Relaxed structures from a DFT study of O on C's site at the C core of the basal 30° Shockley partial in SiC (P63mc)

They can include metastable forms and reference structures, such as a clean host or a free molecule. Learned potentials proposed many of the starting structures, and made any amorphous part.

The defect in the dipole's cell (C447OSi448, charge -1, net moment 1 μB), relaxed in r2SCAN:
896
Lattice="19.1785 -20.1684 -0.681 18.2296 20.1684 0.7312 0 0 12.3107" pbc="T T T"
Si 11.827 0.236 0.047
Si 20.818 -2.201 0.128
C 15.401 -0.336 0.054
C 17.267 -17.959 0.194
Si 20.835 -17.336 0.198
C 20.898 -5.356 0.239
Si 19.106 -4.731 0.224
C 13.747 -2.868 0.25
C 19.054 -2.836 0.152
C 24.433 -2.803 0.182
Si 15.492 -2.224 0.174
Si 26.208 -2.139 0.195
C 15.55 -15.436 0.286
C 20.886 -15.444 0.251
Si 19.113 -14.811 0.261
C 19.14 -12.916 0.29
C 24.503 -12.934 0.315
Si 15.584 -12.289 0.323
Si 20.926 -12.293 0.292
C 15.592 -10.405 0.322
C 20.932 -10.401 0.302
Si 17.369 -9.773 0.3
Si 22.714 -9.767 0.323
C 17.363 -7.882 0.28
C 22.707 -7.864 0.316
Si 15.582 -7.261 0.295
Si 20.919 -7.247 0.281
C 15.565 -5.378 0.264
Si 13.784 -4.755 0.302
Si 24.474 -4.699 0.276
C 13.805 -12.905 0.363
C 10.257 -10.389 0.427
C 26.288 -10.409 0.385
Si 12.037 -9.771 0.373
C 12.034 -7.89 0.353
Si 10.254 -7.279 0.412
Si 26.285 -7.216 0.391
C 10.252 -5.407 0.419
C 26.281 -5.303 0.357
Si 10.253 -2.351 0.434
O 10.233 -0.553 0.399
Si 28.071 -9.775 0.451
C 28.067 -7.86 0.477
Si 8.485 -4.774 0.51
Si 29.895 -4.703 0.543
C 31.673 -5.354 0.597
C 8.494 -2.878 0.569
C 29.939 -2.805 0.603
C 3.22 -2.845 0.67
Si 5.001 -2.219 0.657
Si 31.753 -2.195 0.691
C 5.07 -0.326 0.745
C 31.878 -0.3 0.838
Si 8.625 0.226 0.756
Si 3.324 0.31 0.775
Si 35.419 0.319 0.841
Si 30.141 0.342 0.91
C 3.423 2.201 0.878
C 8.862 2.079 1.009
C 30.201 2.24 1.025
Si 7.048 2.77 0.95
Si 33.738 2.843 0.962
C 7.095 4.671 1.002
Si 5.306 5.328 0.968
Si 7.113 7.852 1.042
Si 28.479 2.971 1.141
Si 10.695 5.283 1.122
Si 32.016 5.374 1.069
C 10.689 7.203 1.124
C 12.496 4.672 1.242
C 28.49 4.826 1.162
Si 26.709 5.421 1.239
C 26.708 7.298 1.231
Si 12.471 7.844 1.203
Si 28.487 7.907 1.172
C 12.464 9.747 1.214
Si 24.928 10.403 1.229
C 24.931 12.284 1.226
Si 12.472 12.918 1.248
C 24.999 2.251 1.313
Si 12.522 2.773 1.343
C 23.183 4.752 1.32
Si 16.075 5.342 1.321
Si 21.404 5.371 1.339
C 16.052 7.241 1.28
C 21.385 7.264 1.308
Si 17.827 7.872 1.302
Si 23.154 7.898 1.284
C 17.818 9.762 1.292
C 23.151 9.777 1.267
Si 14.248 10.384 1.261
Si 19.597 10.397 1.293
C 14.253 12.286 1.282
C 19.603 12.291 1.302
Si 17.828 12.912 1.31
Si 23.16 12.912 1.272
C 17.852 14.802 1.343
C 23.176 14.794 1.304
Si 16.081 15.435 1.341
Si 21.412 15.432 1.341
Si 25.074 0.351 1.434
C 14.344 2.183 1.406
C 19.706 2.213 1.423
Si 17.915 2.832 1.42
Si 23.223 2.864 1.369
C 17.865 4.722 1.353
C 16.13 17.331 1.403
Si 17.921 17.962 1.422
C 23.344 -0.299 1.522
Si 19.803 0.318 1.528
C 17.998 19.857 1.502
C 12.717 -0.364 1.616
C 18.054 -0.324 1.564
Si 14.472 0.286 1.562
C 19.929 -17.961 1.723
Si 18.166 -17.331 1.741
C 16.392 -2.848 1.721
C 21.732 -2.825 1.69
Si 18.147 -2.212 1.677
Si 23.501 -2.184 1.685
C 18.214 -15.441 1.794
Si 16.445 -14.807 1.824
Si 21.792 -14.817 1.8
C 21.818 -12.918 1.829
Si 18.251 -12.292 1.834
C 18.26 -10.404 1.838
Si 20.039 -9.77 1.837
C 14.7 -7.888 1.843
C 20.031 -7.874 1.822
Si 18.247 -7.254 1.813
C 18.226 -5.367 1.775
C 23.583 -5.337 1.817
Si 16.439 -4.74 1.786
Si 21.783 -4.72 1.771
C 27.207 -2.724 1.815
Si 12.848 -2.249 1.787
C 16.47 -12.914 1.854
Si 12.923 -12.274 1.913
Si 23.608 -12.3 1.852
C 12.928 -10.398 1.905
C 23.61 -10.401 1.868
Si 14.704 -9.774 1.865
Si 25.394 -9.765 1.914
C 25.388 -7.852 1.919
Si 12.921 -7.273 1.88
Si 23.598 -7.234 1.859
C 12.912 -5.399 1.861
Si 11.137 -4.787 1.944
Si 27.191 -4.658 1.902
C 11.118 -2.914 1.944
Si 9.366 -9.768 1.975
C 9.365 -7.892 1.962
Si 7.592 -7.268 2.025
Si 28.966 -7.229 2.033
C 7.598 -5.392 2.052
C 28.976 -5.322 2.051
Si 5.836 -4.748 2.113
Si 29.051 -2.162 2.144
Si 32.581 -4.726 2.16
C 5.861 -2.862 2.175
C 32.631 -2.828 2.229
Si 2.352 -2.209 2.223
Si 7.635 -2.244 2.155
Si 34.43 -2.204 2.269
C 7.706 -0.362 2.25
C 2.424 -0.315 2.3
Si 0.669 0.316 2.321
Si 5.973 0.29 2.3
Si 27.635 0.548 2.346
C 34.517 -0.308 2.368
Si 32.76 0.327 2.403
Si 4.34 2.821 2.437
C 29.273 -0.296 2.455
C 6.112 2.177 2.456
C 32.843 2.217 2.496
C 4.391 4.713 2.491
Si 9.801 2.708 2.637
Si 31.091 2.86 2.566
C 9.794 4.636 2.628
C 31.124 4.749 2.614
Si 8.005 5.297 2.566
C 8.008 7.214 2.586
C 27.619 2.368 2.704
Si 29.369 5.419 2.693
C 29.376 7.295 2.703
Si 9.793 7.84 2.654
C 9.787 9.749 2.679
Si 11.569 10.386 2.745
Si 25.851 2.917 2.823
C 25.827 4.79 2.796
Si 13.391 5.316 2.793
Si 24.054 5.397 2.843
C 13.374 7.222 2.756
C 18.722 7.253 2.847
C 24.044 7.282 2.82
Si 15.152 7.859 2.807
Si 20.493 7.883 2.844
Si 25.818 7.906 2.777
C 15.143 9.754 2.805
C 20.487 9.769 2.83
C 25.817 9.78 2.759
Si 16.925 10.39 2.828
Si 22.263 10.404 2.81
C 11.569 12.296 2.772
C 16.931 12.288 2.843
C 22.269 12.292 2.814
Si 15.152 12.911 2.831
Si 20.497 12.915 2.842
C 11.633 2.15 2.876
C 22.357 2.228 2.926
Si 15.234 2.814 2.941
Si 20.577 2.845 2.947
C 15.19 4.707 2.86
C 20.528 4.734 2.889
Si 18.744 5.358 2.885
C 15.177 14.804 2.864
C 20.518 14.801 2.875
Si 18.751 15.434 2.891
C 18.795 17.328 2.95
C 26.054 -0.249 2.988
Si 22.446 0.333 3.041
C 17.037 2.203 2.968
C 15.392 -0.336 3.12
C 20.701 -0.314 3.084
Si 17.141 0.306 3.081
C 19.053 -2.837 3.23
Si 20.815 -2.201 3.206
Si 11.793 0.253 3.165
C 17.267 -17.959 3.27
Si 20.835 -17.336 3.276
C 20.885 -15.444 3.328
Si 19.113 -14.811 3.338
C 15.565 -5.378 3.341
C 20.897 -5.356 3.317
Si 19.105 -4.731 3.302
C 13.743 -2.867 3.325
C 24.449 -2.79 3.258
Si 15.487 -2.223 3.25
Si 26.236 -2.12 3.278
C 15.551 -15.436 3.362
C 13.805 -12.905 3.44
C 19.14 -12.916 3.368
C 24.499 -12.928 3.393
Si 15.584 -12.289 3.4
Si 20.925 -12.293 3.369
C 15.593 -10.406 3.399
C 20.932 -10.401 3.379
Si 17.369 -9.773 3.377
Si 22.714 -9.767 3.4
C 12.034 -7.893 3.431
C 17.363 -7.881 3.358
C 22.706 -7.865 3.393
Si 15.583 -7.261 3.372
Si 20.919 -7.247 3.359
C 26.283 -5.303 3.433
Si 13.783 -4.755 3.38
Si 24.48 -4.693 3.353
C 10.257 -10.389 3.504
C 26.288 -10.408 3.462
Si 12.037 -9.772 3.451
Si 28.071 -9.774 3.528
Si 10.255 -7.279 3.49
Si 26.286 -7.216 3.468
C 10.253 -5.412 3.495
Si 10.238 -2.27 3.525
C 10.225 -0.486 3.474
C 28.067 -7.86 3.553
Si 8.483 -4.774 3.592
Si 29.894 -4.704 3.626
C 31.672 -5.354 3.675
C 8.48 -2.908 3.653
C 3.219 -2.845 3.748
C 29.935 -2.807 3.693
Si 5.001 -2.22 3.737
Si 31.748 -2.19 3.775
C 5.072 -0.328 3.823
Si 8.662 0.242 3.84
C 31.859 -0.296 3.934
Si 3.326 0.31 3.853
Si 35.421 0.319 3.917
Si 30.101 0.35 4.005
C 3.423 2.201 3.955
Si 7.046 2.788 4.032
Si 33.738 2.844 4.039
Si 5.302 5.336 4.047
C 8.823 2.131 4.096
C 30.204 2.238 4.109
C 7.083 4.687 4.08
Si 32.017 5.374 4.146
Si 7.112 7.853 4.12
Si 28.474 2.927 4.228
C 28.485 4.802 4.244
Si 10.698 5.285 4.201
C 10.689 7.205 4.201
Si 28.487 7.908 4.249
C 12.502 4.685 4.327
Si 26.712 5.415 4.317
C 26.709 7.295 4.309
Si 12.472 7.844 4.281
C 12.465 9.748 4.292
C 23.151 9.777 4.344
Si 14.248 10.384 4.338
Si 24.928 10.404 4.306
C 24.931 12.285 4.302
Si 12.472 12.918 4.326
Si 23.161 12.912 4.35
C 24.998 2.26 4.387
Si 12.533 2.785 4.416
Si 23.224 2.865 4.443
C 17.865 4.722 4.43
C 23.182 4.753 4.397
Si 16.074 5.343 4.399
Si 21.404 5.372 4.416
C 16.052 7.241 4.357
C 21.384 7.264 4.385
Si 17.827 7.872 4.379
Si 23.154 7.898 4.361
C 17.818 9.762 4.369
Si 19.597 10.397 4.37
C 14.253 12.287 4.36
C 19.604 12.29 4.38
Si 17.828 12.912 4.388
C 17.852 14.802 4.42
C 23.175 14.793 4.382
Si 16.082 15.435 4.418
Si 21.412 15.432 4.419
Si 25.112 0.368 4.495
C 14.356 2.188 4.487
C 19.706 2.213 4.5
Si 17.915 2.832 4.497
C 16.131 17.33 4.479
Si 17.922 17.962 4.498
C 18.049 -0.323 4.64
C 23.363 -0.291 4.583
Si 19.799 0.317 4.605
C 17.999 19.857 4.577
C 12.784 -0.36 4.711
Si 14.496 0.289 4.651
C 19.928 -17.961 4.801
Si 18.165 -17.331 4.818
Si 21.784 -4.719 4.848
C 16.39 -2.847 4.797
C 21.735 -2.822 4.765
Si 18.145 -2.211 4.754
Si 23.505 -2.176 4.758
C 18.213 -15.441 4.872
Si 16.445 -14.807 4.902
Si 21.79 -14.815 4.878
C 16.469 -12.915 4.931
C 21.816 -12.916 4.907
Si 18.251 -12.292 4.912
Si 23.606 -12.297 4.93
C 18.26 -10.404 4.916
C 23.61 -10.399 4.946
Si 14.705 -9.775 4.942
Si 20.039 -9.77 4.915
C 14.703 -7.891 4.921
C 20.031 -7.874 4.9
Si 18.247 -7.254 4.891
Si 23.598 -7.234 4.935
C 12.917 -5.406 4.938
C 18.226 -5.367 4.853
C 23.584 -5.337 4.891
Si 16.439 -4.739 4.863
C 27.198 -2.734 4.896
Si 12.845 -2.242 4.869
Si 12.924 -12.274 4.99
C 12.929 -10.399 4.982
Si 25.394 -9.764 4.991
C 9.365 -7.894 5.04
C 25.389 -7.851 4.997
Si 12.924 -7.275 4.958
Si 11.141 -4.791 5.02
Si 27.189 -4.661 4.981
C 11.126 -2.94 5.023
Si 9.366 -9.769 5.053
Si 7.591 -7.271 5.104
Si 28.965 -7.231 5.111
C 7.596 -5.403 5.132
C 28.973 -5.325 5.129
Si 5.838 -4.748 5.191
Si 32.583 -4.727 5.237
Si 7.638 -2.237 5.223
Si 29.022 -2.151 5.223
C 5.858 -2.862 5.255
C 32.636 -2.831 5.304
Si 2.35 -2.209 5.301
Si 34.434 -2.204 5.345
C 7.691 -0.353 5.338
C 2.421 -0.314 5.377
C 34.526 -0.309 5.443
Si 0.667 0.316 5.398
Si 5.974 0.293 5.385
C 29.161 -0.265 5.516
Si 32.773 0.328 5.472
C 6.105 2.184 5.534
Si 4.338 2.823 5.516
C 32.847 2.219 5.574
Si 31.095 2.862 5.64
C 4.387 4.717 5.569
Si 8.002 5.303 5.641
Si 9.787 2.717 5.7
C 9.793 4.645 5.708
C 31.125 4.75 5.691
C 8.007 7.219 5.664
Si 9.793 7.842 5.731
C 27.591 2.371 5.777
Si 29.371 5.421 5.763
C 13.375 7.227 5.836
C 29.377 7.296 5.777
C 9.787 9.751 5.757
C 25.816 9.779 5.836
Si 11.57 10.386 5.822
C 11.57 12.295 5.85
C 11.628 2.151 5.942
Si 25.837 2.928 5.898
C 15.191 4.71 5.94
C 25.821 4.797 5.876
Si 13.393 5.322 5.873
Si 24.05 5.4 5.92
C 18.721 7.252 5.925
C 24.042 7.284 5.897
Si 15.153 7.86 5.885
Si 20.493 7.883 5.922
Si 25.817 7.906 5.853
C 15.144 9.755 5.883
C 20.487 9.769 5.907
Si 16.925 10.39 5.906
Si 22.263 10.403 5.888
C 16.932 12.288 5.921
C 22.269 12.291 5.892
Si 15.153 12.911 5.909
Si 20.497 12.915 5.919
C 15.179 14.803 5.941
C 25.948 -0.287 6.044
C 17.041 2.204 6.048
C 22.361 2.228 6.004
Si 15.238 2.817 6.019
Si 20.578 2.845 6.025
C 20.528 4.734 5.967
Si 18.744 5.357 5.963
C 20.517 14.801 5.952
Si 18.751 15.434 5.969
C 18.794 17.328 6.028
Si 22.456 0.333 6.11
Si 27.589 0.553 6.14
C 15.412 -0.334 6.209
C 20.707 -0.313 6.16
Si 11.813 0.254 6.2
Si 17.149 0.308 6.166
C 17.267 -17.959 6.349
C 19.053 -2.835 6.307
C 24.432 -2.803 6.337
Si 15.49 -2.221 6.33
Si 20.816 -2.201 6.283
Si 26.208 -2.139 6.35
Si 20.833 -17.334 6.353
C 15.55 -15.436 6.441
C 20.884 -15.443 6.406
Si 19.112 -14.811 6.416
C 19.139 -12.915 6.446
Si 20.925 -12.292 6.447
C 17.364 -7.882 6.436
Si 15.583 -7.261 6.45
Si 20.919 -7.246 6.437
C 15.567 -5.379 6.419
C 20.898 -5.356 6.394
Si 19.105 -4.73 6.379
Si 24.473 -4.699 6.431
C 13.749 -2.869 6.404
C 13.805 -12.905 6.519
C 24.499 -12.927 6.471
Si 15.584 -12.289 6.479
C 15.593 -10.407 6.477
C 20.932 -10.4 6.457
C 26.288 -10.407 6.54
Si 12.037 -9.773 6.529
Si 17.369 -9.774 6.455
Si 22.714 -9.766 6.478
C 12.035 -7.895 6.508
C 22.707 -7.864 6.471
Si 26.285 -7.216 6.547
C 26.281 -5.303 6.513
Si 13.784 -4.755 6.456
C 10.257 -10.391 6.583
Si 28.071 -9.774 6.606
C 28.067 -7.86 6.632
Si 10.255 -7.281 6.568
C 10.252 -5.418 6.574
Si 10.246 -2.311 6.585
C 10.232 -0.504 6.554
Si 8.482 -4.779 6.665
Si 29.895 -4.703 6.698
C 8.479 -2.913 6.726
C 31.673 -5.354 6.752
C 3.216 -2.846 6.825
C 29.939 -2.805 6.759
Si 4.998 -2.218 6.813
Si 31.753 -2.195 6.846
C 5.057 -0.325 6.902
Si 8.643 0.244 6.915
Si 3.319 0.312 6.931
C 31.878 -0.3 6.993
Si 35.42 0.319 6.997
C 3.419 2.203 7.033
Si 30.141 0.342 7.066
Si 7.043 2.79 7.106
Si 33.738 2.843 7.118
Si 5.301 5.337 7.123
C 8.823 2.13 7.172
C 30.201 2.241 7.18
C 7.082 4.69 7.157
Si 32.016 5.374 7.224
Si 7.111 7.855 7.197
Si 28.479 2.971 7.296
C 28.49 4.826 7.317
Si 10.697 5.289 7.277
C 10.69 7.208 7.279
Si 28.487 7.906 7.328
C 12.501 4.684 7.403
Si 26.709 5.421 7.395
C 16.052 7.242 7.436
C 26.708 7.298 7.387
Si 12.472 7.845 7.36
Si 23.154 7.897 7.439
C 12.465 9.749 7.371
C 17.818 9.762 7.447
C 23.15 9.776 7.422
Si 14.248 10.384 7.416
Si 19.597 10.397 7.448
Si 24.928 10.402 7.384
C 14.253 12.287 7.438
C 24.93 12.282 7.381
Si 12.473 12.918 7.403
Si 23.161 12.911 7.428
C 24.999 2.251 7.468
Si 12.528 2.782 7.486
Si 23.223 2.864 7.524
C 17.865 4.723 7.51
C 23.182 4.752 7.475
Si 16.074 5.343 7.478
Si 21.404 5.371 7.495
C 21.384 7.263 7.463
Si 17.827 7.872 7.457
C 19.604 12.291 7.458
Si 17.828 12.912 7.465
C 17.853 14.802 7.498
C 23.175 14.792 7.46
Si 16.081 15.435 7.496
Si 21.412 15.432 7.497
Si 25.073 0.351 7.589
C 14.353 2.188 7.562
C 19.707 2.214 7.579
Si 17.916 2.832 7.576
C 16.131 17.331 7.558
Si 17.922 17.962 7.577
C 18.054 -0.323 7.723
C 23.343 -0.299 7.677
Si 14.489 0.29 7.723
Si 19.803 0.318 7.685
C 18 19.857 7.658
C 21.731 -2.825 7.845
Si 18.146 -2.211 7.833
Si 23.501 -2.184 7.84
C 12.77 -0.357 7.785
C 19.929 -17.961 7.88
Si 18.166 -17.331 7.897
C 18.213 -15.441 7.95
C 18.226 -5.367 7.93
Si 16.439 -4.739 7.941
Si 21.783 -4.72 7.927
C 16.392 -2.847 7.877
Si 12.844 -2.24 7.938
Si 16.445 -14.807 7.98
Si 21.789 -14.815 7.955
C 16.47 -12.914 8.009
C 21.816 -12.916 7.984
Si 18.251 -12.291 7.99
Si 23.606 -12.297 8.007
C 18.26 -10.404 7.994
C 23.609 -10.399 8.024
Si 14.705 -9.775 8.02
Si 20.039 -9.77 7.993
C 14.702 -7.891 7.998
C 20.031 -7.874 7.978
Si 12.924 -7.275 8.034
Si 18.247 -7.254 7.968
Si 23.598 -7.234 8.015
C 12.917 -5.406 8.015
C 23.583 -5.337 7.972
C 27.207 -2.724 7.97
Si 12.923 -12.274 8.068
C 12.928 -10.398 8.06
Si 9.366 -9.768 8.131
Si 25.394 -9.765 8.069
C 9.365 -7.893 8.119
C 25.388 -7.851 8.075
Si 11.142 -4.791 8.095
Si 27.191 -4.658 8.058
C 11.128 -2.94 8.102
Si 7.591 -7.271 8.182
Si 28.966 -7.229 8.189
C 7.596 -5.402 8.21
C 28.976 -5.322 8.206
Si 5.837 -4.748 8.267
Si 32.581 -4.726 8.316
C 5.858 -2.862 8.33
Si 7.636 -2.238 8.292
Si 29.051 -2.162 8.299
C 32.631 -2.828 8.384
Si 2.352 -2.209 8.379
Si 34.43 -2.204 8.424
C 7.673 -0.353 8.409
C 2.425 -0.314 8.46
C 34.517 -0.308 8.523
Si 0.67 0.316 8.478
Si 5.963 0.294 8.455
Si 27.635 0.548 8.501
C 29.273 -0.296 8.61
Si 32.761 0.327 8.559
C 6.102 2.185 8.61
Si 4.336 2.825 8.591
C 4.386 4.717 8.646
C 32.843 2.217 8.652
Si 31.091 2.86 8.721
Si 8.002 5.303 8.717
C 8.007 7.219 8.742
Si 9.787 2.718 8.769
C 9.792 4.646 8.783
C 31.124 4.749 8.769
Si 29.369 5.418 8.849
Si 9.793 7.841 8.809
C 9.787 9.75 8.835
C 27.619 2.367 8.859
C 13.373 7.223 8.915
C 29.376 7.295 8.858
Si 25.818 7.906 8.932
C 25.816 9.779 8.915
Si 11.569 10.386 8.9
C 11.569 12.296 8.927
C 11.626 2.152 9.017
Si 25.851 2.917 8.978
C 15.189 4.708 9.019
C 20.528 4.734 9.045
C 25.827 4.79 8.952
Si 13.39 5.315 8.951
Si 18.745 5.358 9.041
Si 24.054 5.397 8.998
C 18.722 7.253 9.003
C 24.044 7.282 8.975
Si 15.152 7.859 8.964
Si 20.493 7.883 9
C 15.143 9.754 8.961
C 20.487 9.769 8.985
Si 16.925 10.39 8.984
Si 22.263 10.404 8.966
C 16.932 12.288 8.999
C 22.269 12.291 8.97
Si 15.153 12.911 8.987
Si 20.497 12.915 8.997
C 15.178 14.804 9.019
C 20.518 14.801 9.031
Si 18.751 15.434 9.047
C 26.054 -0.249 9.143
C 17.038 2.203 9.126
C 22.358 2.228 9.082
Si 15.234 2.815 9.095
Si 20.577 2.845 9.103
C 18.796 17.328 9.106
C 20.702 -0.314 9.241
Si 17.145 0.307 9.244
Si 22.446 0.333 9.197
C 15.4 -0.335 9.288
Si 11.791 0.253 9.272
C 17.267 -17.959 9.426
Si 20.835 -17.336 9.432
C 19.053 -2.836 9.386
C 24.449 -2.79 9.413
Si 15.49 -2.222 9.407
Si 20.815 -2.201 9.362
Si 26.236 -2.12 9.433
C 15.551 -15.436 9.518
C 20.885 -15.444 9.485
Si 19.113 -14.811 9.494
C 19.14 -12.916 9.524
C 24.499 -12.928 9.548
Si 20.925 -12.293 9.525
C 20.932 -10.401 9.535
Si 17.369 -9.773 9.533
C 17.363 -7.881 9.514
C 22.706 -7.865 9.55
Si 15.583 -7.261 9.527
Si 20.919 -7.247 9.515
C 15.565 -5.378 9.497
C 20.898 -5.356 9.473
Si 13.783 -4.755 9.531
Si 19.105 -4.731 9.458
Si 24.48 -4.693 9.508
C 13.745 -2.868 9.481
C 13.805 -12.905 9.596
Si 15.584 -12.289 9.556
C 15.593 -10.405 9.555
C 26.288 -10.408 9.618
Si 12.037 -9.772 9.607
Si 22.714 -9.767 9.557
C 12.034 -7.892 9.586
Si 10.255 -7.277 9.646
Si 26.286 -7.216 9.623
C 26.283 -5.303 9.589
Si 10.238 -2.267 9.64
C 10.228 -0.483 9.607
C 10.257 -10.389 9.661
Si 28.071 -9.774 9.684
C 28.067 -7.86 9.709
C 10.253 -5.408 9.654
Si 8.483 -4.774 9.739
C 31.672 -5.354 9.831
Si 29.894 -4.704 9.781
C 8.482 -2.907 9.798
C 29.935 -2.807 9.849
C 3.22 -2.845 9.905
Si 5.003 -2.22 9.889
Si 31.748 -2.19 9.931
Si 8.66 0.248 9.946
C 5.078 -0.327 9.99
Si 3.329 0.31 10.015
C 31.858 -0.296 10.089
Si 35.421 0.319 10.073
C 3.423 2.201 10.112
Si 30.101 0.35 10.161
C 8.821 2.135 10.241
Si 7.042 2.791 10.178
Si 33.738 2.844 10.194
C 7.082 4.689 10.233
Si 5.301 5.337 10.2
C 30.204 2.238 10.264
Si 32.017 5.374 10.302
Si 7.112 7.854 10.275
Si 28.474 2.927 10.383
C 28.485 4.802 10.399
Si 10.695 5.284 10.353
C 10.689 7.204 10.358
Si 12.471 7.844 10.437
Si 28.487 7.908 10.405
C 12.464 9.748 10.448
C 24.999 2.26 10.543
C 12.496 4.67 10.487
Si 26.712 5.416 10.473
C 16.052 7.241 10.514
C 21.384 7.264 10.541
C 26.709 7.295 10.464
Si 17.827 7.872 10.535
Si 23.154 7.898 10.516
C 17.818 9.762 10.525
C 23.151 9.777 10.499
Si 14.248 10.384 10.494
Si 19.597 10.397 10.526
Si 24.928 10.404 10.462
C 14.253 12.286 10.515
C 19.604 12.29 10.535
C 24.931 12.284 10.46
Si 12.472 12.918 10.481
Si 17.828 12.912 10.543
Si 23.161 12.912 10.506
C 23.176 14.793 10.539
C 14.347 2.182 10.643
Si 12.521 2.766 10.558
Si 23.224 2.865 10.599
C 17.865 4.723 10.587
C 23.182 4.753 10.552
Si 16.074 5.342 10.555
Si 21.404 5.372 10.572
C 17.852 14.802 10.575
Si 16.082 15.435 10.574
Si 21.413 15.432 10.575
C 16.131 17.33 10.635
C 23.364 -0.291 10.738
Si 25.113 0.368 10.65
C 19.706 2.213 10.657
Si 17.915 2.832 10.654
Si 17.922 17.962 10.654
C 17.999 19.857 10.734
C 18.052 -0.323 10.801
Si 14.488 0.287 10.808
Si 19.8 0.318 10.763
C 21.735 -2.822 10.92
Si 18.146 -2.212 10.911
Si 23.506 -2.176 10.913
C 12.753 -0.368 10.871
C 19.928 -17.961 10.957
Si 18.165 -17.332 10.974
C 18.213 -15.442 11.028
Si 21.792 -14.817 11.033
Si 18.247 -7.254 11.046
C 18.226 -5.367 11.008
C 23.584 -5.338 11.047
Si 16.439 -4.739 11.019
Si 21.785 -4.719 11.003
C 16.391 -2.847 10.954
Si 12.855 -2.247 11.018
Si 16.445 -14.807 11.057
C 16.47 -12.914 11.087
C 21.818 -12.918 11.062
Si 12.924 -12.274 11.145
Si 18.251 -12.292 11.067
Si 23.608 -12.3 11.086
C 12.928 -10.397 11.138
C 18.259 -10.404 11.071
C 23.61 -10.401 11.103
Si 14.704 -9.773 11.098
Si 20.039 -9.77 11.07
Si 25.394 -9.765 11.147
C 14.7 -7.887 11.076
C 20.031 -7.874 11.056
Si 12.921 -7.27 11.112
Si 23.598 -7.234 11.091
C 12.911 -5.395 11.093
Si 27.189 -4.661 11.136
C 27.198 -2.734 11.051
Si 9.366 -9.768 11.208
C 9.365 -7.891 11.196
C 25.389 -7.851 11.152
Si 11.136 -4.78 11.175
C 11.114 -2.9 11.186
Si 7.592 -7.269 11.26
Si 28.965 -7.23 11.267
C 7.599 -5.393 11.289
C 28.973 -5.325 11.285
Si 5.838 -4.747 11.346
Si 32.583 -4.727 11.393
C 5.865 -2.859 11.41
Si 7.642 -2.243 11.358
Si 29.022 -2.151 11.378
C 32.636 -2.831 11.459
Si 2.351 -2.209 11.456
Si 34.433 -2.204 11.5
C 7.745 -0.356 11.499
C 2.421 -0.315 11.535
Si 5.992 0.289 11.541
C 34.525 -0.309 11.598
Si 0.667 0.316 11.555
Si 32.773 0.328 11.627
C 29.161 -0.265 11.671
C 6.114 2.177 11.688
C 32.847 2.219 11.729
Si 4.34 2.82 11.67
C 4.391 4.713 11.724
Si 9.777 2.718 11.835
Si 31.095 2.862 11.795
C 31.125 4.75 11.846
Si 8.002 5.299 11.794
C 8.008 7.214 11.82
C 27.591 2.371 11.932
C 9.792 4.636 11.862
Si 29.371 5.421 11.918
C 29.377 7.297 11.932
Si 9.793 7.84 11.887
C 9.787 9.749 11.913
C 25.822 4.797 12.031
Si 13.391 5.316 12.026
C 13.374 7.222 11.991
Si 15.152 7.859 12.041
Si 25.818 7.906 12.009
C 15.143 9.754 12.038
C 25.817 9.78 11.992
Si 11.569 10.386 11.978
Si 22.263 10.403 12.044
C 11.569 12.295 12.005
C 22.269 12.291 12.047
C 11.595 2.102 12.104
Si 25.837 2.928 12.053
C 15.189 4.707 12.096
C 20.529 4.734 12.123
Si 18.745 5.357 12.118
Si 24.051 5.4 12.076
C 18.722 7.253 12.08
C 24.042 7.284 12.053
Si 20.494 7.883 12.077
C 20.487 9.769 12.063
Si 16.925 10.39 12.061
C 16.932 12.287 12.076
Si 15.153 12.91 12.064
Si 20.497 12.915 12.075
C 15.179 14.803 12.096
C 20.517 14.801 12.108
Si 18.75 15.434 12.124
C 25.948 -0.287 12.199
C 17.036 2.203 12.203
C 22.361 2.228 12.159
Si 15.233 2.815 12.174
Si 20.578 2.845 12.18
C 18.795 17.328 12.183
C 20.709 -0.313 12.316
Si 17.145 0.307 12.321
Si 22.457 0.334 12.265
Si 27.589 0.552 12.296
